Relaxed structures from a DFT study of the etch step (*Ge)Si(OH)3 + H2O(g) → *GeH + Si(OH)4(g) (H2O breaking the last Si-Ge back bond; once the site has reacted with 2 H2O) on Si0.5Ge0.5(100)-(2×1), with one H on each dimer atom

They can include metastable forms, forms that only their symmetry keeps from distorting, and reference structures, such as a clean host or a free molecule. Many lattices were held, and may come from another functional. Learned potentials proposed many of the starting structures, and made any amorphous part.

A slab (28 Ge, 28 H, 3 O and 28 Si atoms), relaxed in r2SCAN+rVV10 with the first 32 atoms held:
87
Lattice="11.0667 0 0 0 11.0667 0 0 0 27.5" pbc="T T F"
H 3.598 0.842 6.015
H 9.121 0.841 6.005
H 4.704 1.916 6.021
H 10.257 1.954 6.036
H 0.807 3.582 6.037
H 6.372 3.599 6.017
H 1.93 4.685 6.029
H 7.483 4.721 6.046
H 9.133 6.326 6.044
H 3.584 6.371 6
H 4.724 7.489 6.036
H 10.237 7.505 6.044
H 0.831 9.102 6.049
H 6.342 9.119 6.042
H 1.928 10.234 6.017
H 7.467 10.225 6.018
Ge 2.767 0 6.959
Ge 8.3 0 6.959
Si 0 2.767 6.959
Ge 5.533 2.767 6.959
Ge 2.767 5.533 6.959
Si 8.3 5.533 6.959
Si 0 8.3 6.959
Si 5.533 8.3 6.959
Si 1.383 1.383 8.343
Ge 6.917 1.383 8.343
Si 4.15 4.15 8.343
Ge 9.683 4.15 8.343
Si 1.383 6.917 8.343
Si 6.917 6.917 8.343
Ge 4.15 9.683 8.343
Ge 9.683 9.683 8.343
Si 2.722 2.816 9.672
Si 0.058 5.512 9.707
Ge 5.534 5.532 9.706
Ge 2.731 8.285 9.75
Si 8.265 8.306 9.692
Si 5.551 11.048 9.715
Ge 0.013 0.013 9.786
Ge 8.332 2.75 9.788
Ge 4.107 1.381 10.977
Ge 9.664 6.89 10.997
Si 1.382 4.142 11.143
Si 6.915 4.168 11.059
Si 1.36 9.634 11.148
Si 9.74 1.416 11.21
Ge 4.163 6.922 11.179
Ge 6.92 9.678 11.171
Si 8.244 5.564 12.348
Ge 5.536 2.766 12.368
Si 2.755 11.059 12.354
Ge 11.01 8.213 12.521
Ge 8.375 0.025 12.617
Si 0.049 2.775 12.573
Ge 2.77 5.513 12.606
Si 5.512 8.31 12.597
Si 1.466 1.303 13.824
Ge 9.583 4.216 13.785
Si 6.93 6.857 13.819
Si 4.128 9.823 13.801
Ge 6.875 1.465 13.937
Ge 4.241 4.083 13.949
Si 9.769 9.655 13.956
Ge 1.399 6.938 14.053
H 10.308 5.347 14.55
Si 5.052 0.463 15.094
Ge 3.303 2.161 15.127
Si 6.06 5.094 15.129
Ge 2.336 8.95 15.096
Si 0.533 10.619 15.091
Ge 7.79 3.357 15.185
Ge 8.237 8.313 15.206
O 0.788 4.152 15.971
H 7.256 9.227 15.977
Si 1.142 5.746 16.113
H 8.92 7.471 16.312
H 5.369 0.03 16.486
H 1.365 3.581 16.495
H 5.717 5.519 16.516
H 0.214 11.03 16.49
H 2.911 2.452 16.602
H 8.217 3.003 16.625
H 2.759 8.674 16.566
O 2.651 5.736 16.762
H 10.384 6.854 16.851
H 2.986 6.582 17.076
O 0.184 6.555 17.155

A slab (28 Ge, 30 H, 4 O and 28 Si atoms), relaxed in r2SCAN+rVV10 with the first 32 atoms held:
90
Lattice="11.0667 0 0 0 11.0667 0 0 0 27.5" pbc="T T F"
H 3.598 0.842 6.015
H 9.121 0.841 6.005
H 4.704 1.916 6.021
H 10.257 1.954 6.036
H 0.807 3.582 6.037
H 6.372 3.599 6.017
H 1.93 4.685 6.029
H 7.483 4.721 6.046
H 9.133 6.326 6.044
H 3.584 6.371 6
H 4.724 7.489 6.036
H 10.237 7.505 6.044
H 0.831 9.102 6.049
H 6.342 9.119 6.042
H 1.928 10.234 6.017
H 7.467 10.225 6.018
Ge 2.767 0 6.959
Ge 8.3 0 6.959
Si 0 2.767 6.959
Ge 5.533 2.767 6.959
Ge 2.767 5.533 6.959
Si 8.3 5.533 6.959
Si 0 8.3 6.959
Si 5.533 8.3 6.959
Si 1.383 1.383 8.343
Ge 6.917 1.383 8.343
Si 4.15 4.15 8.343
Ge 9.683 4.15 8.343
Si 1.383 6.917 8.343
Si 6.917 6.917 8.343
Ge 4.15 9.683 8.343
Ge 9.683 9.683 8.343
Si 2.723 2.817 9.672
Si 0.057 5.515 9.708
Ge 5.528 5.536 9.707
Si 8.263 8.309 9.693
Si 5.553 11.047 9.714
Ge 0.017 0.007 9.783
Ge 8.334 2.749 9.788
Ge 2.73 8.284 9.752
Ge 4.106 1.378 10.974
Ge 9.671 6.901 11.001
Si 1.384 4.15 11.142
Si 6.911 4.169 11.053
Si 9.74 1.404 11.202
Ge 4.156 6.92 11.186
Si 1.36 9.632 11.156
Ge 6.914 9.675 11.176
Si 8.227 5.586 12.334
Ge 5.536 2.762 12.362
Si 2.76 11.056 12.354
Ge 11.01 8.218 12.543
Ge 8.38 0.016 12.617
Si 0.058 2.762 12.551
Ge 2.765 5.515 12.623
Si 5.499 8.311 12.604
Ge 9.563 4.204 13.725
Si 1.473 1.3 13.817
Si 6.926 6.87 13.825
Si 4.109 9.812 13.817
Ge 6.867 1.448 13.922
Ge 4.238 4.067 13.949
Si 9.767 9.662 13.982
Ge 1.401 6.95 14.085
H 10.309 5.302 14.53
Si 5.048 0.456 15.09
Ge 3.298 2.151 15.148
Si 6.06 5.092 15.117
Si 0.526 10.646 15.108
Ge 7.781 3.348 15.153
Ge 8.25 8.295 15.225
Ge 2.321 8.963 15.151
H 0.009 3.692 16.009
O 0.914 4.016 15.962
Si 1.131 5.641 16.078
H 7.286 9.17 16.053
H 8.949 7.392 16.268
H 5.389 0.026 16.477
H 0.206 0.115 16.458
H 5.727 5.495 16.515
H 2.949 2.436 16.625
H 8.251 3.013 16.59
H 2.751 8.685 16.607
O 2.63 5.787 16.718
H 10.294 6.62 16.775
H 3.032 4.966 17.022
O 0.06 6.282 17.141
O 10.82 8.952 17.833
H 0.168 8.081 17.925
H 0.278 9.547 18.376

A slab (28 Ge, 30 H, 4 O and 28 Si atoms), relaxed in r2SCAN+rVV10 with the first 32 atoms held:
90
Lattice="11.0667 0 0 0 11.0667 0 0 0 27.5" pbc="T T F"
H 3.598 0.842 6.015
H 9.121 0.841 6.005
H 4.704 1.916 6.021
H 10.257 1.954 6.036
H 0.807 3.582 6.037
H 6.372 3.599 6.016
H 1.93 4.685 6.029
H 7.483 4.721 6.046
H 9.133 6.326 6.044
H 3.584 6.371 6
H 4.724 7.489 6.036
H 10.237 7.505 6.044
H 0.831 9.102 6.049
H 6.342 9.119 6.042
H 1.928 10.234 6.016
H 7.467 10.225 6.018
Ge 2.767 0 6.959
Ge 8.3 0 6.959
Si 0 2.767 6.959
Ge 5.533 2.767 6.959
Ge 2.767 5.533 6.959
Si 8.3 5.533 6.959
Si 0 8.3 6.959
Si 5.533 8.3 6.959
Si 1.383 1.383 8.343
Ge 6.917 1.383 8.343
Si 4.15 4.15 8.343
Ge 9.683 4.15 8.343
Si 1.383 6.917 8.343
Si 6.917 6.917 8.343
Ge 4.15 9.683 8.343
Ge 9.683 9.683 8.343
Si 2.72 2.814 9.673
Si 0.055 5.512 9.707
Ge 5.539 5.533 9.721
Ge 2.741 8.284 9.749
Si 8.257 8.302 9.693
Si 5.55 11.046 9.718
Ge 0.007 0.024 9.759
Ge 8.328 2.753 9.792
Ge 4.11 1.386 10.981
Ge 9.672 6.901 10.997
Si 1.368 4.13 11.142
Si 6.941 4.184 11.087
Si 1.372 9.678 11.101
Si 9.718 1.385 11.195
Ge 4.156 6.916 11.203
Ge 6.904 9.663 11.179
Ge 5.535 2.772 12.367
Si 8.288 5.578 12.395
Ge 11.03 8.286 12.442
Si 2.762 11.056 12.359
Si 0.038 2.724 12.545
Ge 8.352 0.007 12.623
Ge 2.744 5.499 12.617
Si 5.51 8.3 12.632
Si 1.451 1.28 13.824
Ge 9.57 4.117 13.794
Si 4.087 9.792 13.833
Ge 6.824 1.427 13.931
Si 6.951 6.858 13.86
Si 9.77 9.646 13.939
Ge 4.225 4.073 13.95
Ge 1.404 7.041 13.956
H 10.405 5.038 14.717
H 0.524 6.269 14.941
Si 5.003 0.45 15.106
Ge 3.259 2.165 15.145
Si 6.06 5.071 15.127
Si 0.514 10.607 15.103
Ge 7.748 3.293 15.179
Ge 8.392 8.188 15.24
Ge 2.307 8.928 15.17
H 9.277 7.247 16.089
H 10.971 4.368 16.246
H 7.534 9.003 16.232
H 5.348 0.032 16.495
H 5.713 5.474 16.523
H 0.164 11.046 16.485
H 2.84 2.497 16.599
H 8.205 2.961 16.615
H 2.73 8.597 16.61
H 3.202 4.752 16.84
O 2.635 5.526 16.915
O 0.246 4.191 17.132
O 0.637 6.822 17.749
Si 1.25 5.308 17.758
H 10.819 6.93 18.106
O 1.508 4.714 19.254
H 2.076 5.228 19.831

A slab (28 Ge, 30 H, 4 O and 28 Si atoms), relaxed in r2SCAN+rVV10 with the first 32 atoms held:
90
Lattice="11.0667 0 0 0 11.0667 0 0 0 27.5" pbc="T T F"
H 3.598 0.842 6.015
H 9.121 0.841 6.005
H 4.704 1.916 6.021
H 10.257 1.954 6.036
H 0.807 3.582 6.037
H 6.372 3.599 6.017
H 1.93 4.685 6.029
H 7.483 4.721 6.046
H 9.133 6.326 6.044
H 3.584 6.371 6
H 4.724 7.489 6.036
H 10.237 7.505 6.044
H 0.831 9.102 6.049
H 6.342 9.119 6.042
H 1.928 10.234 6.017
H 7.467 10.225 6.018
Ge 2.767 0 6.959
Ge 8.3 0 6.959
Si 0 2.767 6.959
Ge 5.533 2.767 6.959
Ge 2.767 5.533 6.959
Si 8.3 5.533 6.959
Si 0 8.3 6.959
Si 5.533 8.3 6.959
Si 1.383 1.383 8.343
Ge 6.917 1.383 8.343
Si 4.15 4.15 8.343
Ge 9.683 4.15 8.343
Si 1.383 6.917 8.343
Si 6.917 6.917 8.343
Ge 4.15 9.683 8.343
Ge 9.683 9.683 8.343
Si 2.72 2.818 9.67
Si 0.058 5.513 9.708
Ge 5.534 5.533 9.71
Si 8.266 8.304 9.692
Si 5.552 11.047 9.714
Ge 0.014 0.012 9.785
Ge 8.332 2.751 9.788
Ge 2.73 8.286 9.75
Ge 4.105 1.383 10.971
Ge 9.67 6.893 11.001
Si 1.384 4.145 11.142
Si 6.921 4.173 11.063
Si 9.736 1.412 11.206
Ge 4.164 6.927 11.181
Si 1.358 9.633 11.152
Ge 6.92 9.676 11.17
Si 2.757 11.06 12.35
Ge 5.531 2.77 12.359
Si 8.251 5.57 12.356
Ge 11.008 8.217 12.532
Ge 8.377 0.018 12.616
Si 0.048 2.77 12.563
Ge 2.766 5.521 12.607
Si 5.517 8.309 12.602
Si 1.458 1.296 13.817
Ge 9.596 4.217 13.783
Si 6.945 6.87 13.83
Si 4.128 9.826 13.8
Ge 6.861 1.456 13.92
Ge 4.239 4.088 13.942
Si 9.754 9.648 13.969
Ge 1.395 6.935 14.064
H 10.341 5.315 14.57
Si 5.043 0.468 15.097
Ge 3.292 2.167 15.117
Si 6.064 5.096 15.117
Ge 2.333 8.958 15.092
Si 0.523 10.617 15.091
Ge 7.782 3.348 15.154
Ge 8.254 8.296 15.246
H 7.246 9.224 15.963
Si 1.175 5.832 16.177
O 0.705 4.25 16.269
H 8.976 7.476 16.322
H 5.36 0.046 16.492
H 1.431 3.637 16.459
H 5.735 5.5 16.516
H 0.219 11.037 16.49
H 2.876 2.482 16.584
H 8.182 2.967 16.602
H 2.764 8.684 16.56
O 2.735 5.759 16.695
H 3.184 6.598 16.841
O 0.206 6.742 17.097
H 10.161 4.249 17.561
H 10.602 6.246 17.618
H 8.75 4.706 17.96
O 9.681 4.838 18.165

A slab (28 Ge, 30 H, 4 O and 28 Si atoms), relaxed in r2SCAN+rVV10 with the first 32 atoms held:
90
Lattice="11.0667 0 0 0 11.0667 0 0 0 27.5" pbc="T T F"
H 3.598 0.842 6.015
H 9.121 0.841 6.005
H 4.704 1.916 6.021
H 10.257 1.954 6.036
H 0.807 3.582 6.037
H 6.372 3.599 6.017
H 1.93 4.685 6.029
H 7.483 4.721 6.046
H 9.133 6.326 6.044
H 3.584 6.371 6
H 4.724 7.489 6.036
H 10.237 7.505 6.044
H 0.831 9.102 6.049
H 6.342 9.119 6.042
H 1.928 10.234 6.017
H 7.467 10.225 6.018
Ge 2.767 0 6.959
Ge 8.3 0 6.959
Si 0 2.767 6.959
Ge 5.533 2.767 6.959
Ge 2.767 5.533 6.959
Si 8.3 5.533 6.959
Si 0 8.3 6.959
Si 5.533 8.3 6.959
Si 1.383 1.383 8.343
Ge 6.917 1.383 8.343
Si 4.15 4.15 8.343
Ge 9.683 4.15 8.343
Si 1.383 6.917 8.343
Si 6.917 6.917 8.343
Ge 4.15 9.683 8.343
Ge 9.683 9.683 8.343
Si 2.722 2.817 9.672
Si 0.058 5.512 9.708
Ge 5.532 5.533 9.707
Ge 2.732 8.285 9.75
Si 8.265 8.306 9.692
Si 5.55 11.049 9.715
Ge 0.014 0.013 9.786
Ge 8.332 2.75 9.788
Ge 4.107 1.383 10.978
Ge 9.665 6.891 10.999
Si 1.383 4.145 11.144
Si 6.914 4.168 11.058
Si 1.36 9.634 11.149
Si 9.741 1.417 11.209
Ge 4.164 6.924 11.182
Ge 6.919 9.678 11.171
Si 8.241 5.566 12.345
Ge 5.536 2.768 12.369
Si 2.755 11.059 12.353
Ge 11.014 8.21 12.525
Ge 8.375 0.025 12.615
Si 0.049 2.778 12.573
Ge 2.771 5.515 12.61
Si 5.511 8.313 12.6
Si 1.465 1.303 13.821
Ge 9.582 4.225 13.782
Si 6.926 6.855 13.82
Si 4.122 9.822 13.803
Ge 6.876 1.466 13.935
Ge 4.242 4.083 13.953
Si 9.77 9.656 13.953
Ge 1.409 6.945 14.065
H 10.3 5.363 14.543
Si 5.055 0.459 15.094
Ge 3.305 2.156 15.125
Si 6.058 5.094 15.135
Ge 2.341 8.951 15.115
Si 0.536 10.618 15.087
Ge 7.79 3.359 15.182
Ge 8.252 8.296 15.202
O 0.772 4.134 15.931
H 7.294 9.187 16.026
Si 1.169 5.717 16.105
H 8.968 7.429 16.273
H 1.354 3.547 16.432
H 5.371 0.028 16.486
H 5.72 5.518 16.523
H 0.208 11.036 16.483
H 2.903 2.45 16.599
H 8.218 3.004 16.623
H 2.758 8.687 16.578
O 2.652 5.725 16.784
H 10.395 6.815 16.854
O 0.19 6.511 17.173
H 2.776 6.368 17.512
H 1.31 7.329 18.557
O 2.212 7.461 18.895
H 2.217 7.054 19.766

A slab (28 Ge, 30 H, 4 O and 28 Si atoms), relaxed in r2SCAN+rVV10 with the first 32 atoms held:
90
Lattice="11.0667 0 0 0 11.0667 0 0 0 27.5" pbc="T T F"
H 3.598 0.842 6.015
H 9.121 0.841 6.005
H 4.704 1.916 6.021
H 10.257 1.954 6.036
H 0.807 3.582 6.037
H 6.372 3.599 6.017
H 1.93 4.685 6.029
H 7.483 4.721 6.046
H 9.133 6.326 6.044
H 3.584 6.371 6
H 4.724 7.489 6.036
H 10.237 7.505 6.044
H 0.831 9.102 6.049
H 6.342 9.119 6.042
H 1.928 10.234 6.017
H 7.467 10.225 6.018
Ge 2.767 0 6.959
Ge 8.3 0 6.959
Si 0 2.767 6.959
Ge 5.533 2.767 6.959
Ge 2.767 5.533 6.959
Si 8.3 5.533 6.959
Si 0 8.3 6.959
Si 5.533 8.3 6.959
Si 1.383 1.383 8.343
Ge 6.917 1.383 8.343
Si 4.15 4.15 8.343
Ge 9.683 4.15 8.343
Si 1.383 6.917 8.343
Si 6.917 6.917 8.343
Ge 4.15 9.683 8.343
Ge 9.683 9.683 8.343
Si 2.722 2.819 9.67
Si 0.058 5.513 9.706
Ge 5.536 5.531 9.711
Si 8.264 8.304 9.691
Si 5.549 11.047 9.713
Ge 0.015 0.01 9.784
Ge 8.332 2.75 9.788
Ge 2.734 8.283 9.752
Ge 4.107 1.384 10.974
Ge 9.664 6.891 10.998
Si 1.388 4.151 11.14
Si 6.919 4.167 11.066
Si 1.362 9.634 11.15
Si 9.739 1.411 11.205
Ge 4.163 6.919 11.186
Ge 6.908 9.668 11.168
Ge 5.532 2.766 12.369
Si 8.252 5.563 12.357
Si 2.756 11.065 12.352
Ge 11.012 8.211 12.521
Ge 8.361 0.017 12.6
Si 0.052 2.78 12.554
Ge 2.765 5.522 12.62
Si 5.506 8.306 12.612
Si 1.46 1.317 13.81
Ge 9.609 4.219 13.781
Si 6.929 6.847 13.834
Si 4.115 9.826 13.809
Ge 6.876 1.456 13.927
Si 9.756 9.66 13.935
Ge 4.238 4.081 13.958
Ge 1.394 6.948 14.075
H 10.361 5.317 14.559
Si 5.046 0.467 15.09
Ge 3.29 2.163 15.135
Si 6.086 5.052 15.125
Ge 2.293 8.991 15.088
Si 0.499 10.649 15.063
Ge 7.821 3.332 15.165
Ge 8.297 8.259 15.205
O 0.821 4.261 16.116
H 7.368 9.115 16.104
Si 1.291 5.83 16.191
H 9.07 7.361 16.206
H 5.367 0.022 16.482
H 5.784 5.407 16.539
H 0.176 11.057 16.462
H 2.899 2.444 16.611
H 8.232 2.98 16.611
H 1.406 3.658 16.592
H 2.619 8.768 16.58
O 2.839 5.769 16.68
H 3.379 6.555 16.876
H 10.586 6.95 17.008
H 4.824 8.687 17.032
H 5.701 7.437 17.205
O 4.788 7.743 17.224
O 0.421 6.712 17.254

A slab (28 Ge, 30 H, 4 O and 28 Si atoms), relaxed in r2SCAN+rVV10 with the first 32 atoms held:
90
Lattice="11.0667 0 0 0 11.0667 0 0 0 27.5" pbc="T T F"
H 3.598 0.842 6.015
H 9.121 0.841 6.005
H 4.704 1.916 6.021
H 10.257 1.954 6.036
H 0.807 3.582 6.037
H 6.372 3.599 6.017
H 1.93 4.685 6.029
H 7.483 4.721 6.046
H 9.133 6.326 6.044
H 3.584 6.371 6
H 4.724 7.489 6.036
H 10.237 7.505 6.044
H 0.831 9.102 6.049
H 6.342 9.119 6.042
H 1.928 10.234 6.017
H 7.467 10.225 6.018
Ge 2.767 0 6.959
Ge 8.3 0 6.959
Si 0 2.767 6.959
Ge 5.533 2.767 6.959
Ge 2.767 5.533 6.959
Si 8.3 5.533 6.959
Si 0 8.3 6.959
Si 5.533 8.3 6.959
Si 1.383 1.383 8.343
Ge 6.917 1.383 8.343
Si 4.15 4.15 8.343
Ge 9.683 4.15 8.343
Si 1.383 6.917 8.343
Si 6.917 6.917 8.343
Ge 4.15 9.683 8.343
Ge 9.683 9.683 8.343
Si 2.72 2.818 9.669
Si 0.058 5.513 9.708
Ge 5.534 5.534 9.71
Si 8.266 8.304 9.692
Si 5.552 11.047 9.714
Ge 0.014 0.012 9.785
Ge 8.332 2.751 9.788
Ge 2.731 8.285 9.75
Ge 4.104 1.383 10.971
Ge 9.668 6.892 11.001
Si 1.384 4.145 11.142
Si 6.921 4.172 11.062
Si 9.736 1.412 11.206
Ge 4.164 6.926 11.181
Si 1.358 9.632 11.151
Ge 6.919 9.676 11.17
Si 2.756 11.059 12.349
Ge 5.531 2.769 12.358
Si 8.25 5.568 12.357
Ge 11.007 8.216 12.532
Ge 8.377 0.017 12.615
Si 0.048 2.771 12.563
Ge 2.768 5.52 12.607
Si 5.517 8.309 12.602
Si 1.458 1.297 13.816
Ge 9.596 4.217 13.785
Si 6.945 6.869 13.831
Si 4.127 9.825 13.799
Ge 6.863 1.455 13.918
Ge 4.242 4.087 13.942
Si 9.754 9.647 13.969
Ge 1.396 6.936 14.062
H 10.341 5.317 14.567
Si 5.045 0.466 15.094
Ge 3.294 2.166 15.114
Si 6.065 5.095 15.119
Ge 2.333 8.959 15.093
Si 0.523 10.619 15.09
Ge 7.782 3.346 15.154
Ge 8.253 8.296 15.245
H 7.246 9.224 15.966
Si 1.177 5.823 16.169
O 0.715 4.237 16.253
H 8.979 7.475 16.321
H 1.445 3.628 16.436
H 5.362 0.045 16.489
H 5.734 5.501 16.517
H 0.219 11.038 16.49
H 2.88 2.481 16.582
H 8.179 2.959 16.602
H 2.765 8.683 16.561
O 2.736 5.752 16.688
H 3.189 6.591 16.823
O 0.2 6.722 17.094
H 10.231 4.209 17.567
H 10.612 6.216 17.625
H 8.815 4.59 18.022
O 9.745 4.771 18.192

A slab (28 Ge, 26 H and 27 Si atoms), relaxed in r2SCAN+rVV10 with the first 32 atoms held:
81
Lattice="11.0667 0 0 0 11.0667 0 0 0 27.5" pbc="T T F"
H 3.598 0.842 6.015
H 9.121 0.841 6.006
H 4.704 1.916 6.021
H 10.257 1.954 6.036
H 0.807 3.582 6.037
H 6.372 3.599 6.017
H 1.93 4.685 6.029
H 7.483 4.721 6.046
H 9.133 6.326 6.044
H 3.584 6.371 6
H 4.724 7.488 6.036
H 10.237 7.505 6.044
H 0.831 9.102 6.049
H 6.342 9.119 6.042
H 1.928 10.234 6.017
H 7.467 10.225 6.018
Ge 2.767 0 6.959
Ge 8.3 0 6.959
Si 0 2.767 6.959
Ge 5.533 2.767 6.959
Ge 2.767 5.533 6.959
Si 8.3 5.533 6.959
Si 0 8.3 6.959
Si 5.533 8.3 6.959
Si 1.383 1.383 8.343
Ge 6.917 1.383 8.343
Si 4.15 4.15 8.343
Ge 9.683 4.15 8.343
Si 1.383 6.917 8.343
Si 6.917 6.917 8.343
Ge 4.15 9.683 8.343
Ge 9.683 9.683 8.343
Si 2.719 2.814 9.671
Si 0.055 5.512 9.706
Ge 5.546 5.529 9.724
Ge 2.74 8.283 9.748
Si 8.258 8.301 9.693
Si 5.551 11.045 9.716
Ge 0.006 0.025 9.764
Ge 8.327 2.755 9.791
Ge 4.112 1.386 10.976
Ge 9.669 6.895 10.997
Si 1.364 4.128 11.141
Si 6.952 4.186 11.098
Si 1.373 9.675 11.103
Si 9.717 1.393 11.197
Ge 4.162 6.918 11.197
Ge 6.908 9.666 11.176
Ge 5.534 2.774 12.363
Si 8.309 5.57 12.416
Ge 11.018 8.286 12.441
Si 2.767 11.055 12.354
Ge 8.35 0.014 12.621
Si 0.033 2.732 12.552
Ge 2.749 5.498 12.604
Si 5.518 8.298 12.629
Si 1.459 1.286 13.812
Ge 9.601 4.132 13.841
Si 4.102 9.801 13.828
Ge 6.821 1.431 13.932
Ge 4.228 4.078 13.946
Si 6.96 6.859 13.86
Ge 1.4 7.036 13.94
Si 9.762 9.651 13.938
H 10.434 4.994 14.807
H 0.572 6.258 14.97
Si 4.997 0.463 15.112
Ge 3.255 2.181 15.142
Si 6.059 5.077 15.126
Ge 2.309 8.934 15.137
Si 0.516 10.614 15.086
Ge 7.746 3.297 15.175
Ge 8.357 8.228 15.247
H 7.445 9.088 16.15
H 9.206 7.339 16.18
H 5.339 0.041 16.501
H 5.707 5.481 16.519
H 0.184 11.042 16.476
H 2.819 2.524 16.584
H 8.164 2.95 16.622
H 2.714 8.589 16.586

A slab (28 Ge, 26 H and 27 Si atoms), relaxed in r2SCAN+rVV10 with the first 32 atoms held:
81
Lattice="11.0667 0 0 0 11.0667 0 0 0 27.5" pbc="T T F"
H 3.598 0.842 6.015
H 9.121 0.841 6.005
H 4.704 1.916 6.021
H 10.257 1.954 6.036
H 0.807 3.582 6.037
H 6.372 3.599 6.017
H 1.93 4.685 6.029
H 7.483 4.721 6.046
H 9.133 6.326 6.044
H 3.584 6.371 6
H 4.724 7.489 6.036
H 10.237 7.505 6.044
H 0.831 9.102 6.049
H 6.342 9.119 6.042
H 1.928 10.234 6.017
H 7.467 10.225 6.018
Ge 2.767 0 6.959
Ge 8.3 0 6.959
Si 0 2.767 6.959
Ge 5.533 2.767 6.959
Ge 2.767 5.533 6.959
Si 8.3 5.533 6.959
Si 0 8.3 6.959
Si 5.533 8.3 6.959
Si 1.383 1.383 8.343
Ge 6.917 1.383 8.343
Si 4.15 4.15 8.343
Ge 9.683 4.15 8.343
Si 1.383 6.917 8.343
Si 6.917 6.917 8.343
Ge 4.15 9.683 8.343
Ge 9.683 9.683 8.343
Si 2.72 2.813 9.671
Si 0.056 5.511 9.705
Ge 5.546 5.529 9.725
Ge 2.741 8.283 9.748
Si 8.258 8.3 9.692
Si 5.551 11.046 9.715
Ge 0.005 0.026 9.762
Ge 8.327 2.755 9.791
Ge 4.112 1.386 10.977
Ge 9.668 6.894 10.995
Si 1.365 4.127 11.14
Si 6.951 4.185 11.098
Si 1.372 9.676 11.101
Si 9.716 1.392 11.196
Ge 4.162 6.919 11.199
Ge 6.906 9.664 11.174
Ge 5.532 2.775 12.364
Si 8.307 5.572 12.416
Ge 11.018 8.285 12.438
Si 2.766 11.054 12.353
Si 0.032 2.731 12.55
Ge 8.348 0.012 12.618
Ge 2.748 5.497 12.604
Si 5.518 8.3 12.63
Si 1.458 1.285 13.81
Ge 9.602 4.132 13.838
Si 4.099 9.8 13.828
Ge 6.82 1.43 13.928
Ge 4.226 4.078 13.948
Si 6.959 6.86 13.861
Ge 1.397 7.034 13.938
Si 9.761 9.649 13.934
H 10.438 4.987 14.807
H 0.568 6.256 14.968
Si 4.996 0.461 15.111
Ge 3.253 2.179 15.143
Si 6.059 5.076 15.125
Ge 2.305 8.933 15.136
Si 0.513 10.612 15.082
Ge 7.747 3.296 15.17
Ge 8.382 8.205 15.245
H 9.262 7.286 16.118
H 7.504 9.038 16.205
H 5.342 0.041 16.499
H 5.711 5.479 16.519
H 0.179 11.039 16.472
H 2.817 2.52 16.585
H 8.166 2.95 16.616
H 2.707 8.579 16.584
